Relaxed crystal structures

Na2Mg(PO4)F (Pbcn), relaxed in r2SCAN:
{"group": "Pbcn", "cell": {"a": 5.191, "b": 13.684, "c": 11.65}, "sites": [["Na", "8d", 0.2398, 0.2454, 0.1715], ["Na", "8d", 0.2447, 0.3772, 0.9185], ["Mg", "8d", 0.221, 0.4865, 0.6765], ["P", "8d", 0.2065, 0.1179, 0.9123], ["O", "8d", 0.087, 0.102, 0.6077], ["O", "8d", 0.1474, 0.4639, 0.3475], ["O", "8d", 0.2108, 0.2819, 0.3683], ["O", "8d", 0.2363, 0.3911, 0.5418], ["F", "4c", 0, 0.0896, 0.25], ["F", "4c", 0, 0.6233, 0.25]]}

BiMg2O2(PO4) (Pnma), relaxed in r2SCAN:
{"group": "Pnma", "cell": {"a": 11.902, "b": 5.287, "c": 7.809}, "sites": [["Bi", "4c", 0.0971, 0.25, 0.0088], ["Mg", "4c", 0.0989, 0.75, 0.6906], ["Mg", "4c", 0.0942, 0.75, 0.2984], ["P", "4c", 0.1983, 0.25, 0.4823], ["O", "8d", 0.9955, 0.0019, 0.172], ["O", "8d", 0.1246, 0.4924, 0.4946], ["O", "4c", 0.2841, 0.25, 0.6271], ["O", "4c", 0.2549, 0.25, 0.3066]]}

MgTaO(PO4)F2 (Cmce), relaxed in r2SCAN:
{"group": "Cmce", "cell": {"a": 7.194, "b": 10.564, "c": 13.233}, "sites": [["Ta", "8c", 0.25, 0.25, 0], ["Mg", "8e", 0.25, 0.0974, 0.25], ["P", "8f", 0, 0.3552, 0.1849], ["O", "16g", 0.1736, 0.3583, 0.1143], ["O", "8f", 0, 0.2291, 0.241], ["O", "8f", 0, 0.4765, 0.2472], ["O", "8f", 0, 0.1982, 0.9797], ["F", "16g", 0.2766, 0.1146, 0.1006]]}

MgTiO(PO4)F (P212121), relaxed in r2SCAN:
{"group": "P2_12_12_1", "cell": {"a": 4.798, "b": 9.113, "c": 8.787}, "sites": [["Ti", "4a", 0.627, 0.1462, 0.0825], ["Mg", "4a", 0.6466, 0.137, 0.4296], ["P", "4a", 0.1467, 0.9443, 0.2554], ["O", "4a", 0.4342, 0.022, 0.2496], ["O", "4a", 0.1999, 0.7756, 0.2549], ["O", "4a", 0.969, 0.9931, 0.1191], ["O", "4a", 0.9896, 0.9861, 0.405], ["O", "4a", 0.3416, 0.2605, 0.0611], ["F", "4a", 0.3265, 0.25, 0.4262]]}

MgTiO(PO4)F (Pna21), no spin, relaxed in r2SCAN:
{"group": "Pna2_1", "cell": {"a": 9.14, "b": 4.838, "c": 8.822}, "sites": [["Ti", "4a", 0.15, 0.8589, 0.08], ["Mg", "4a", 0.1238, 0.8902, 0.4215], ["P", "4a", 0.9413, 0.3963, 0.2478], ["O", "4a", 0.0212, 0.6818, 0.2474], ["O", "4a", 0.7736, 0.4526, 0.2438], ["O", "4a", 0.9924, 0.2274, 0.1114], ["O", "4a", 0.981, 0.2372, 0.3962], ["O", "4a", 0.2572, 0.5901, 0.0652], ["F", "4a", 0.2579, 0.5864, 0.4358]]}

MgVO(PO4)F2 (Aea2), relaxed in r2SCAN:
{"group": "Aea2", "cell": {"a": 12.785, "b": 10.468, "c": 7.065}, "sites": [["V", "8b", 0.0068, 0.2595, 0.28], ["Mg", "8b", 0.2515, 0.1011, 0.2367], ["P", "8b", 0.1788, 0.3546, -0.0102], ["O", "8b", 0.1104, 0.358, 0.1728], ["O", "8b", 0.1029, 0.3549, 0.8171], ["O", "8b", 0.2395, 0.2294, -0.0107], ["O", "8b", 0.2425, 0.4772, -0.0141], ["O", "8b", 0.976, 0.2013, -0.0057], ["F", "8b", 0.0981, 0.1224, 0.262], ["F", "8b", 0.0942, 0.1188, 0.7214]]}

MgTiO(PO4)F (P212121), relaxed in PBEsol:
{"group": "P2_12_12_1", "cell": {"a": 4.804, "b": 9.12, "c": 8.808}, "sites": [["Ti", "4a", 0.6267, 0.1461, 0.0832], ["Mg", "4a", 0.6467, 0.1369, 0.4299], ["P", "4a", 0.1462, 0.9444, 0.2559], ["O", "4a", 0.4345, 0.0226, 0.2493], ["O", "4a", 0.201, 0.775, 0.2553], ["O", "4a", 0.9667, 0.9933, 0.1199], ["O", "4a", 0.9893, 0.9856, 0.4063], ["O", "4a", 0.3438, 0.2612, 0.0592], ["F", "4a", 0.3239, 0.2486, 0.4259]]}
